Relaxed structures: amorphous SiO2/HfO2 with an oxide layer of 75% Zr and 25% Li

Each slab has the added oxide between SiO2 below and HfO2 above. Learned potentials melted, quenched and relaxed it. DFT then relaxed only its middle, for up to 12 steps.

A slab (Hf24Li2O109Si24Zr6), relaxed in r2SCAN:
165
Lattice="10.5 0 0 0 10.5 0 0 0 29" pbc="T T F"
O 6.931 1.698 5.42
O 6.355 4.455 5.65
O 7.755 9.486 5.644
O 8.863 3.273 5.769
O 6.727 7.056 5.919
O 9.401 7.14 6.007
Si 7.271 3.165 6.064
Si 6.895 0.259 6.222
O 5.298 10.439 6.224
O 0.881 2.665 6.257
O 4.234 6.1 6.334
Si 8.002 7.991 6.306
Si 5.842 5.8 6.465
O 1.516 6.285 6.473
O 3.029 1.208 6.842
Si 10.006 3.238 6.906
O 3.01 3.944 6.864
Si 10.464 6.344 7.013
Si 2.876 5.554 7.058
Si 2.219 2.569 7.176
Si 4.367 0.51 7.427
O 10.113 4.796 7.352
O 7.133 3.147 7.677
O 7.339 0.576 7.78
O 8.03 8.326 7.891
O 6.109 5.636 8.052
O 9.803 2.257 8.225
O 5.075 1.674 8.33
O 10.271 7.116 8.437
O 4.183 9.731 8.389
Si 6.678 1.872 8.547
O 2.779 5.827 8.658
O 1.797 2.549 8.756
Si 8.895 7.682 9.095
O 5.318 7.707 9.239
Si 6.167 6.372 9.448
Si 0.336 2.423 9.495
Si 5.037 9.209 9.682
O 7.743 6.679 9.835
O 10.353 3.942 10.03
O 6.863 2.25 10.106
O 9.17 8.948 10.051
Si 3.406 5.741 10.175
O 6.536 9.707 10.174
O 5.082 5.543 10.411
O 0.284 1.372 10.634
Si 7.993 9.658 10.893
O 3.018 7.083 10.982
O 4.131 9.351 10.998
O 2.73 4.552 11.056
O 8.233 0.633 11.449
Si 9.822 4.157 11.52
Si 7.466 2.063 11.601
O 8.54 3.233 11.93
O 9.565 5.696 11.914
Si 3.444 8.269 11.979
O 8.197 8.76 12.306
Li 0.308 1.534 12.383
O 0.573 3.635 12.473
Si 2.012 4.422 12.502
O 6.436 2.042 12.869
Li 5.351 5.759 12.857
O 2.267 8.866 12.883
O 4.646 7.667 13.035
O 1.694 5.928 13.097
O 4.115 0.382 13.171
O 7.107 6.084 13.428
O 2.895 3.583 13.549
Zr 8.924 6.694 13.502
O 6.308 9.624 13.713
Si 7.976 9.567 13.72
O 8.758 0.451 13.92
O 1.186 1.267 14.065
Si 5.33 8.406 14.33
Zr 2.508 10.332 14.257
Zr 5.343 1.156 14.357
Si 1.434 6.151 14.692
O 5.074 5.179 14.832
O 8.487 8.488 14.799
O 8.96 5.482 15.047
O 0.371 7.348 14.989
Zr 1.908 2.837 15.158
O 4.176 9.165 15.204
O 1.11 4.716 15.3
O 2.884 6.626 15.319
O 3.561 1.518 15.38
Zr 7.076 5.164 15.39
O 6.19 7.633 15.465
Zr 8.678 1.396 15.681
O 6.84 0.277 15.856
O 7.271 3.082 15.878
Si 3.95 5.529 15.91
O 10.341 2.542 16.015
O 1.796 9.569 16.136
O 3.409 4.085 16.426
Hf 0.098 8.533 16.711
O 9.196 10.107 16.724
Hf 7.276 8.961 16.768
Hf 3.436 8.509 17.084
O 4.349 6.467 17.211
O 6.906 5.336 17.42
O 8.827 7.576 17.439
O 5.358 9.084 17.64
O 5.305 1.745 17.667
O 1.641 7.563 17.665
O 8.652 1.815 17.76
O 1.822 2.162 17.752
Hf 10.396 3.123 17.947
Hf 7.018 3.143 17.996
O 0.571 4.918 18.13
Hf 3.71 3.056 18.18
O 3.281 9.926 18.559
O 8.696 4.117 18.739
O 0.195 9.847 18.754
O 7.303 9.79 18.751
O 5.448 3.957 18.932
Hf 8.682 6.132 18.919
Hf 5.37 0.251 18.978
Hf 8.913 0.348 19.114
Hf 1.757 0.573 19.126
O 3.171 4.7 19.136
Hf 5.143 5.924 19.073
Hf 1.737 6.159 19.135
O 6.989 1.696 19.623
O 0.001 1.84 19.602
O 6.926 6.859 19.595
O 3.569 7.181 19.605
O 3.542 1.671 19.668
O 10.389 6.951 19.674
O 8.728 0.549 21.248
O 1.725 5.803 21.249
O 5.231 5.806 21.246
O 8.734 5.799 21.247
O 1.73 0.555 21.252
O 5.233 0.555 21.251
O 1.731 3.08 21.44
O 5.23 3.081 21.437
O 8.73 3.075 21.443
O 1.731 8.33 21.441
O 5.23 8.332 21.438
O 8.732 8.326 21.44
Hf 3.48 1.964 21.732
Hf 6.979 1.962 21.733
Hf 10.481 1.961 21.732
Hf 3.479 7.215 21.73
Hf 6.979 7.213 21.728
Hf 10.48 7.21 21.733
Hf 1.73 4.548 22.831
Hf 5.23 4.548 22.828
Hf 8.73 4.547 22.832
Hf 1.731 9.797 22.833
Hf 5.231 9.798 22.831
Hf 8.73 9.795 22.831
O 3.481 0.589 23.203
O 6.981 0.589 23.207
O 10.478 0.587 23.203
O 3.479 5.839 23.199
O 6.98 5.84 23.199
O 10.478 5.837 23.208
O 3.481 3.398 23.258
O 6.977 3.399 23.258
O 10.482 3.396 23.258
O 3.482 8.647 23.259
O 6.979 8.647 23.255
O 10.481 8.646 23.259

A slab (Hf24Li2O109Si24Zr6), relaxed in r2SCAN:
165
Lattice="10.5 0 0 0 10.5 0 0 0 29" pbc="T T F"
O 0.493 5.216 5.247
O 2.573 7.153 5.434
O 10.473 7.84 5.689
O 10.097 2.412 5.85
Si 1.056 6.641 5.872
O 5.292 7.533 5.954
O 3.752 9.564 5.986
O 7.954 8.522 6.099
Si 0.107 3.94 6.239
O 7.368 5.939 6.314
Si 3.743 7.962 6.287
O 5.491 1.182 6.453
Si 6.806 7.455 6.57
Si 9.496 8.738 6.642
O 10.063 10.273 6.577
O 2.925 1.389 6.725
Si 4.159 0.345 6.878
O 1.523 3.655 6.942
O 8.011 1.134 6.986
Si 9.605 1.288 6.958
O 6.892 3.44 7.107
O 9.396 4.462 7.176
Si 7.82 4.749 7.339
Si 6.64 1.864 7.384
O 1.114 6.364 7.464
Si 2.595 2.684 7.616
O 3.906 3.559 7.935
O 3.295 7.754 7.851
O 6.683 7.696 8.181
O 9.544 8.254 8.203
O 5.128 5.672 8.403
O 4.412 10.347 8.415
O 10.08 1.79 8.452
Si 2.109 6.927 8.596
O 6.284 1.548 8.949
O 7.615 5.301 8.858
O 2.072 2.208 9.052
Si 4.027 4.717 9.056
Si 6.416 6.373 9.066
O 2.719 5.632 9.349
O 1.313 7.871 9.644
Si 5.263 0.503 9.65
Si 0.637 1.839 9.68
Si 10.094 7.799 9.683
O 9.755 6.366 10.157
Li 9.386 4.719 10.437
O 0.651 0.466 10.453
O 4.339 4.062 10.476
O 4.34 1.384 10.643
O 6.132 6.666 10.604
O 9.596 8.957 10.707
O 5.966 9.948 10.665
O 0.256 3.006 10.752
Si 10.398 10.057 11.577
Li 2.016 7.768 11.747
Si 3.702 4.344 11.941
O 2.085 4.309 12.102
Si 5.599 6.671 12.134
Si 4.164 1.541 12.223
Si 0.604 3.576 12.262
O 4.197 5.832 12.304
O 1.149 9.328 12.324
Si 5.901 9.617 12.276
O 5.115 8.196 12.434
O 2.625 1.275 12.536
O 9.736 4.398 12.48
O 9.537 0.338 12.667
O 4.425 3.093 12.766
O 5.05 0.392 12.995
O 6.728 5.988 13.033
O 7.261 9.484 13.047
O 0.77 2.626 13.578
O 2.219 7.761 13.704
Zr 8.216 4.87 13.779
Si 1.905 1.539 13.968
Si 1.205 9.044 14.002
O 10.126 8.623 14.218
Zr 8.602 10.109 14.405
O 1.441 0.11 14.512
O 9.284 6.067 14.726
O 2.999 2.055 15.074
O 4.234 5.466 15.091
O 7.507 3.794 15.219
O 8.938 1.374 15.28
Zr 3.145 7.149 15.371
O 4.264 8.872 15.373
O 6.765 10.431 15.655
Zr 4.615 0.218 15.781
O 5.549 2.131 15.793
Zr 4.279 3.679 15.824
Zr 10.103 7.332 15.928
O 1.44 8.601 15.873
O 1.473 5.931 15.959
O 8.67 8.855 16.228
Hf 7.535 2.078 16.387
O 3.009 0.424 17.394
O 2.994 3.622 17.426
O 8.753 6.463 17.407
O 5.457 4.216 17.477
O 3.16 7.303 17.517
Hf 7.119 9.269 17.486
O 5.404 10.394 17.62
O 0.495 0.264 17.761
O 0.53 3.76 17.762
O 6.116 7.334 17.765
O 8.099 3.522 17.918
Hf 1.724 5.521 17.909
O 0.562 7.346 17.901
Hf 1.758 9.085 17.888
O 8.052 0.68 18.005
Hf 1.634 2.001 18.005
Hf 7.057 5.44 18.046
Hf 4.504 7.364 19.13
O 8.404 8.871 19.061
Hf 9.567 0.115 19.19
Hf 4.32 0.31 19.237
Hf 4.344 3.764 19.188
Hf 9.595 3.885 19.198
Hf 9.516 7.192 19.231
O 3.2 5.502 19.293
O 3.151 9.065 19.333
O 2.916 2.044 19.468
O 0.059 2.013 19.59
O 5.489 2.051 19.642
O 0.396 5.505 19.622
O 8.319 5.513 19.644
O 5.685 5.502 19.657
O 0.392 9.04 19.665
O 5.63 9.066 19.718
O 4.445 0.276 21.325
O 9.695 0.273 21.321
O 4.445 3.78 21.327
O 9.697 3.774 21.317
O 4.444 7.276 21.328
O 9.694 7.274 21.318
O 1.725 0.273 21.524
O 6.974 0.272 21.511
O 1.726 3.771 21.521
O 6.975 3.772 21.512
O 1.725 7.274 21.523
O 6.971 7.27 21.519
Hf 0.612 2.022 21.806
Hf 5.86 2.022 21.802
Hf 0.613 5.522 21.803
Hf 5.858 5.52 21.81
Hf 0.611 9.022 21.806
Hf 5.86 9.022 21.805
Hf 3.199 0.272 22.912
Hf 8.446 0.27 22.903
Hf 3.197 3.772 22.913
Hf 8.448 3.77 22.902
Hf 3.197 7.272 22.914
Hf 8.449 7.269 22.904
O 2.052 2.023 23.338
O 4.495 2.026 23.279
O 7.301 2.02 23.326
O 9.743 2.025 23.277
O 2.052 5.523 23.333
O 4.495 5.523 23.289
O 7.302 5.518 23.332
O 9.744 5.52 23.274
O 2.053 9.023 23.337
O 4.497 9.025 23.283
O 7.303 9.023 23.326
O 9.744 9.019 23.277

A slab (Hf24Li2O109Si24Zr6), relaxed in r2SCAN:
165
Lattice="10.5 0 0 0 10.5 0 0 0 29" pbc="T T F"
O 1.396 0.926 5.404
O 4.021 1.155 5.446
O 2.792 8.955 5.451
O 6.609 2.054 5.599
O 0.823 3.657 5.709
Si 2.76 0.124 5.864
O 9.337 1.757 5.851
O 4.261 6.503 5.901
O 4.731 3.863 5.974
Si 0.438 2.083 6.094
Si 5.057 2.26 6.132
O 1.676 6.366 6.298
Si 2.963 7.455 6.281
O 9.622 5.495 6.51
Si 7.914 2.068 6.604
Si 0.707 5.04 6.648
Si 5.08 5.308 6.699
O 6.716 5.609 6.712
O 8.079 3.522 7.308
Si 8.201 5.135 7.281
O 2.84 0.066 7.483
O 0.707 1.94 7.676
O 5.08 1.998 7.745
O 7.493 1.018 7.795
O 3.342 8.028 7.758
O 5.368 9.921 8.058
O 1.086 4.467 8.16
O 4.499 5.243 8.228
Si 3.788 9.513 8.252
Si 6.01 0.874 8.474
O 8.447 5.785 8.738
Si 0.792 3.009 8.879
Li 4.092 3.409 9.277
O 6.22 6.942 9.545
O 2.208 2.809 9.745
Si 4.795 6.125 9.656
O 8.84 8.119 9.727
Si 7.865 6.827 9.822
O 3.347 9.506 9.806
O 10.088 2.599 9.87
O 10.05 10.331 9.938
O 5.928 1.183 10.032
O 3.489 6.939 10.12
O 1.075 8.202 10.468
O 4.948 4.81 10.644
Si 10.047 8.84 10.602
Si 2.71 8.287 10.728
Si 10.1 1.211 10.796
Si 2.296 2.212 11.318
O 8.128 6.23 11.259
O 3.741 1.464 11.416
Si 5.25 0.851 11.501
O 1.086 1.157 11.466
O 8.868 1.217 11.798
O 5.49 9.787 11.821
O 9.604 8.857 12.17
O 2.116 3.418 12.34
Si 5.197 5.084 12.268
O 3.101 8.505 12.267
O 5.056 6.653 12.47
O 6.081 1.627 12.645
O 6.742 4.655 12.68
Si 8.113 5.603 12.729
O 9.306 4.594 13.008
O 4.457 3.926 13.123
Zr 4.887 8.53 13.3
Zr 7.9 0.558 13.417
O 7.946 6.776 13.822
O 0.621 2.2 14.219
Zr 6.032 3.109 14.24
Zr 9.963 8.523 14.163
O 7.928 2.361 14.266
Zr 2.452 3.605 14.329
O 6.495 9.81 14.387
O 0.42 6.877 14.515
O 9.396 0.034 14.617
Zr 9.677 3.438 14.635
O 1.224 9.544 14.723
O 3.912 9.73 14.742
O 3.503 5.133 15.081
O 5.414 7.149 15.086
O 0.949 4.547 15.285
O 5.372 1.933 15.612
O 6.308 4.577 15.569
O 2.88 7.546 15.645
Si 2.597 9.132 15.559
O 2.583 2.035 15.685
O 9.179 5.263 15.808
Si 0.223 5.939 15.821
Si 4.082 6.458 15.789
Hf 7.349 6.462 15.848
O 8.865 8.075 15.832
Hf 0.607 0.871 15.883
Hf 5.524 10.456 16.126
O 9.601 2.369 16.412
O 2.238 9.957 16.882
O 0.556 6.695 17.19
O 4.715 9.06 17.205
Si 2.959 2.11 17.304
O 4.54 5.99 17.281
O 7.198 10.295 17.44
O 10.185 10.297 17.395
O 7.11 7.596 17.516
Hf 5.542 4.008 17.591
O 7.404 5.114 17.633
O 4.088 1.01 17.687
O 3.603 3.522 17.665
Hf 8.77 8.859 17.713
O 1.44 1.766 17.859
Hf 8.879 3.57 17.985
O 0.153 4.287 18.031
O 6.77 2.543 18.179
Li 5.976 8.713 18.45
Hf 3.548 9.749 18.727
O 2.822 7.901 18.865
Hf 0.253 5.913 19.088
O 9.123 7.398 19.06
Hf 0.177 0.753 19.168
Hf 7.21 0.879 19.226
O 9.081 2.053 19.25
Hf 3.832 6.327 19.26
Hf 7.248 6.36 19.268
O 5.532 4.799 19.489
O 5.545 7.376 19.619
O 8.862 10.066 19.596
O 5.519 10.223 19.636
O 8.887 4.909 19.707
O 2.064 5.267 19.693
O 1.822 10.249 19.706
O 0.218 0.869 21.331
O 3.728 0.869 21.333
O 7.217 0.87 21.334
O 0.222 6.121 21.33
O 3.726 6.118 21.332
O 7.22 6.12 21.332
O 0.222 3.59 21.52
O 3.724 3.588 21.522
O 7.226 3.59 21.524
O 0.218 8.841 21.534
O 3.721 8.84 21.531
O 7.216 8.839 21.532
Hf 1.974 4.704 21.808
Hf 5.474 4.706 21.808
Hf 8.973 4.704 21.81
Hf 1.969 9.951 21.815
Hf 5.469 9.956 21.82
Hf 8.966 9.953 21.817
Hf 0.22 2.117 22.914
Hf 3.722 2.117 22.915
Hf 7.222 2.118 22.917
Hf 0.218 7.363 22.92
Hf 3.72 7.364 22.92
Hf 7.216 7.364 22.921
O 1.97 0.818 23.287
O 5.47 0.821 23.296
O 8.967 0.818 23.29
O 1.971 3.26 23.333
O 5.472 3.264 23.335
O 8.974 3.262 23.339
O 1.969 6.064 23.286
O 5.471 6.066 23.29
O 8.97 6.066 23.288
O 1.969 8.507 23.343
O 5.467 8.511 23.349
O 8.966 8.508 23.344

A slab (Hf24Li2O109Si24Zr6), relaxed in r2SCAN:
165
Lattice="10.5 0 0 0 10.5 0 0 0 29" pbc="T T F"
O 1.267 0.123 5.394
O 0.49 7.967 5.499
O 6.557 0.323 5.589
O 2.345 2.781 5.566
O 9.202 10.196 5.635
O 3.813 0.568 5.706
O 9.549 5.747 5.887
Si 2.338 1.19 6.024
O 5.148 8.707 5.995
Si 0.176 9.542 5.967
O 1.743 5.409 6.052
O 7.135 4.186 6.213
O 4.388 4.452 6.28
Si 0.481 6.482 6.285
O 7.004 6.656 6.308
Si 5.132 10.328 6.252
Si 2.765 4.144 6.422
Si 7.849 10.387 6.52
Si 8.097 5.47 6.588
Si 6.256 7.944 6.927
Si 5.749 4.013 7.103
O 7.51 8.94 7.191
O 1.971 1.234 7.607
O 0.181 9.492 7.581
O 5.652 2.505 7.657
O 7.8 0.941 7.781
O 5.297 0.058 7.877
O 0.517 6.892 7.859
O 2.685 3.723 7.992
O 8.501 5.274 8.163
O 5.387 7.601 8.257
Si 6.307 1.23 8.429
O 5.978 4.854 8.493
O 2.366 8.461 8.548
Si 0.326 8.301 8.649
Si 2.272 2.344 8.737
Si 3.879 8.185 9.119
Si 7.329 5.25 9.322
O 0.918 2.753 9.516
O 3.328 1.628 9.774
O 9.82 8.275 9.825
O 5.922 1.174 10.012
O 4.293 9.522 10.01
O 7.21 6.657 10.141
O 3.588 7.027 10.286
Si 4.41 0.578 10.474
O 7.717 4.097 10.456
Si 0.936 2.987 11.093
O 1.363 8.307 11.155
O 9.612 10.006 11.428
O 10.186 3.997 11.463
Si 2.597 7.336 11.543
Si 10.207 8.426 11.468
Si 7.581 7.16 11.649
O 2.315 3.57 11.659
Si 8.611 3.601 11.694
O 0.686 1.565 11.785
O 9.206 6.983 11.761
O 8.59 1.992 11.987
O 4.224 0.572 12.108
O 1.762 6.02 12.135
Si 9.798 0.877 12.175
O 7.423 8.689 12.3
Li 10.359 5.737 12.612
O 6.563 6.372 12.617
Si 2.369 4.668 12.848
O 3.592 7.738 12.763
O 8.269 4.387 13.089
O 10.459 8.445 13.12
O 3.857 4.928 13.342
Zr 4.902 6.576 13.717
O 9.96 0.656 13.799
Si 7.325 8.991 13.9
O 1.352 4.257 14.04
Zr 3.897 0.453 14.097
O 7.364 0.073 14.253
O 5.836 8.5 14.379
O 2.241 1.418 14.527
Si 7.633 4.58 14.568
O 4.993 1.948 14.658
O 6.108 5.05 14.812
Zr 0.137 9.268 14.776
O 2.088 9.124 14.862
O 8.344 8.252 14.973
Zr 8.61 1.341 15.147
O 7.549 3.075 15.235
Zr 1.649 2.93 15.579
O 8.684 5.321 15.592
O 4.102 7.117 15.682
O 10.077 2.802 15.96
Zr 5.159 3.411 15.972
O 0.234 7.547 15.956
O 4.357 10.153 16.106
O 3.297 3.891 16.158
Hf 2.254 7.706 16.328
O 9.552 10.466 16.269
Hf 5.523 8.403 16.432
Hf 8.835 7.101 16.745
O 6.791 6.908 17.102
Hf 8.742 3.741 17.251
O 1.947 6.036 17.428
O 2.049 1.753 17.5
O 6.642 4.042 17.451
O 7 9.458 17.544
O 7.942 1.753 17.568
O 4.915 2.07 17.579
O 2.041 9.244 17.609
Hf 3.583 0.363 17.886
Hf 8.759 10.366 18.113
O 8.83 5.627 18.182
O 4.532 8.614 18.213
O 9.686 8.495 18.303
O 10.096 3.345 18.712
O 4.689 5.601 18.788
Hf 6.638 5.634 18.896
Hf 6.371 2.074 18.994
Hf 2.792 5.632 19.089
O 10.313 0.423 19.215
Hf 1.045 2.123 19.22
Hf 0.952 9.123 19.272
O 4.984 0.461 19.371
Hf 6.038 9.191 19.361
O 2.261 0.279 19.71
O 7.462 0.323 19.728
O 2.212 3.802 19.729
O 7.271 3.797 19.775
Li 9.907 5.09 19.753
O 2.076 7.415 19.793
O 7.123 7.443 19.763
O 0.886 2.099 21.393
O 6.132 2.104 21.398
O 0.878 5.602 21.396
O 6.13 5.598 21.383
O 0.879 9.093 21.398
O 6.133 9.094 21.391
O 3.41 2.097 21.591
O 8.659 2.101 21.586
O 3.404 5.598 21.585
O 8.657 5.601 21.595
O 3.407 9.096 21.586
O 8.658 9.102 21.599
Hf 2.295 0.347 21.877
Hf 7.546 0.351 21.882
Hf 2.294 3.847 21.876
Hf 7.543 3.851 21.876
Hf 2.289 7.348 21.88
Hf 7.545 7.35 21.877
Hf 4.878 2.098 22.981
Hf 10.13 2.1 22.975
Hf 4.88 5.597 22.968
Hf 10.128 5.599 22.984
Hf 4.878 9.095 22.974
Hf 10.13 9.099 22.985
O 0.923 0.349 23.348
O 6.172 0.347 23.349
O 0.923 3.851 23.348
O 6.172 3.854 23.349
O 6.171 7.344 23.344
O 3.732 0.346 23.404
O 8.983 0.356 23.41
O 3.732 3.849 23.402
O 8.981 3.848 23.405
O 3.731 7.347 23.401
O 0.922 7.35 23.358
O 8.98 7.351 23.41

A slab (Hf24Li2O109Si24Zr6), relaxed in r2SCAN:
165
Lattice="10.5 0 0 0 10.5 0 0 0 29" pbc="T T F"
O 7.506 3.908 5.303
O 5.923 6.235 5.493
O 10.264 2.8 5.58
Si 8.931 3.667 6.089
O 4.933 3.802 6.136
Si 6.281 4.722 6.064
O 3.517 6.931 6.122
O 5.306 8.948 6.135
O 1.143 0.468 6.21
O 2.437 2.69 6.217
O 4.754 1.205 6.428
O 9.44 5.187 6.399
Si 5.055 7.336 6.358
Si 0.943 2.064 6.496
O 1.452 8.335 6.617
Si 3.985 2.627 6.765
O 1.377 5.684 6.942
Si 2.263 7.018 7.125
Si 4.836 10.209 7.093
Si 1.723 9.815 7.195
O 8.547 2.899 7.472
O 3.308 9.922 7.521
O 6.855 5.044 7.553
Si 10.419 5.594 7.62
O 5.298 7.05 7.946
O 0.447 2.175 8.065
O 3.798 2.827 8.37
O 10.167 6.987 8.397
O 5.816 10.239 8.399
Si 6.586 6.3 8.538
O 7.691 7.498 8.603
O 1.031 9.946 8.617
Si 9.658 3 8.65
O 2.628 7.058 8.705
O 10.247 4.505 8.803
Si 9.057 7.564 9.436
O 9.219 9.164 9.742
Si 3.765 2.494 9.941
O 6.415 5.777 10.028
Si 0.283 9.537 9.977
O 9.439 2.381 10.11
Si 5.752 10.464 10.078
O 4.749 1.246 10.225
Si 2.123 7.326 10.198
O 2.279 2.014 10.389
O 0.672 7.997 10.44
O 4.047 3.92 10.698
O 8.888 6.498 10.703
O 2.027 5.831 10.848
O 5.394 9.035 10.825
O 7.054 0.439 10.971
O 2.99 8.415 10.963
O 0.615 0.091 11.129
O 7.843 4.01 11.095
Si 7.56 5.587 11.132
Si 9.045 3.045 11.537
Si 3.428 5.19 11.491
O 4.449 6.447 11.53
Si 1.816 1.076 11.618
Li 0.195 5.669 11.739
Si 4.386 8.108 11.736
O 3.061 0.354 12.349
O 10.091 3.948 12.391
Si 7.234 0.982 12.53
O 8.729 1.816 12.57
O 7.102 6.016 12.577
O 6.193 2.179 12.812
O 1.281 1.931 12.895
O 2.85 4.687 12.888
O 4.331 8.334 13.309
O 7.319 10.393 13.719
Si 7.52 5.809 14.139
Hf 2.899 0.957 14.235
Zr 10.484 2.918 14.207
O 9.048 6.379 14.296
O 1.592 7.115 14.328
Si 2.857 4.53 14.501
Li 8.643 9.215 14.547
O 7.45 4.243 14.588
Zr 5.728 2.832 14.673
O 3.55 3.049 14.68
O 4.815 0.901 14.812
O 6.416 6.683 14.89
O 1.278 4.314 15.007
Zr 3.393 7.769 15.044
O 2.474 9.753 15.108
O 3.674 5.72 15.155
O 1.058 1.481 15.309
Zr 0.068 6.958 15.479
O 10.329 8.892 15.559
O 7.122 1.87 15.837
Hf 6.351 10.46 15.772
O 9.598 3.294 15.965
O 4.969 8.722 16.148
O 7.657 9.014 16.11
O 5.607 3.903 16.373
Zr 0.858 10.351 16.484
Hf 6.697 7.377 16.708
Hf 7.735 3.764 16.942
O 8.04 5.888 17.109
O 2.669 7.743 17.196
O 0.336 6.061 17.293
Hf 0.541 3.951 17.368
O 9.722 0.268 17.517
O 5.52 0.336 17.609
O 2.606 4.705 17.694
O 5.364 6.023 17.713
O 2.454 10.431 17.792
Hf 4.534 4.136 18.054
Hf 4.115 9.191 18.058
O 1.233 2.391 18.282
O 9.287 4.049 18.339
O 6.556 3.053 18.534
O 6.143 8.381 18.492
O 9.325 8.073 18.817
Zr 2.352 6.395 18.869
Hf 9.251 6.09 19.043
O 3.998 2.456 19.061
Hf 9.3 9.983 19.23
Hf 5.82 1.337 19.327
Hf 2.324 1.211 19.388
Hf 5.626 6.805 19.532
O 3.772 7.81 19.489
O 4.119 0.027 19.818
O 7.495 0.191 19.819
O 4.087 5.294 19.784
O 0.641 5.566 19.751
O 7.43 5.74 19.832
O 0.628 0.006 19.898
O 2.289 1.356 21.512
O 5.79 1.36 21.512
O 9.29 1.355 21.513
O 2.288 6.604 21.496
O 5.786 6.608 21.495
O 9.292 6.604 21.499
O 2.289 4.074 21.696
O 5.791 4.079 21.699
O 9.293 4.074 21.694
O 2.288 9.329 21.703
O 5.791 9.333 21.706
O 9.289 9.329 21.703
Hf 0.541 5.191 21.978
Hf 4.039 5.19 21.977
Hf 7.543 5.19 21.975
Hf 0.539 10.443 21.995
Hf 4.039 10.443 21.994
Hf 7.541 10.444 21.996
Hf 2.29 2.606 23.094
Hf 5.791 2.608 23.094
Hf 9.292 2.608 23.093
Hf 2.288 7.85 23.085
Hf 5.789 7.851 23.085
Hf 9.289 7.852 23.086
O 7.538 6.556 23.449
O 0.543 1.309 23.471
O 4.041 1.309 23.469
O 7.541 1.311 23.471
O 0.54 3.753 23.512
O 4.039 3.751 23.51
O 7.543 3.753 23.509
O 0.543 6.555 23.454
O 4.038 6.553 23.453
O 0.537 8.996 23.516
O 4.038 8.995 23.514
O 7.54 8.996 23.518
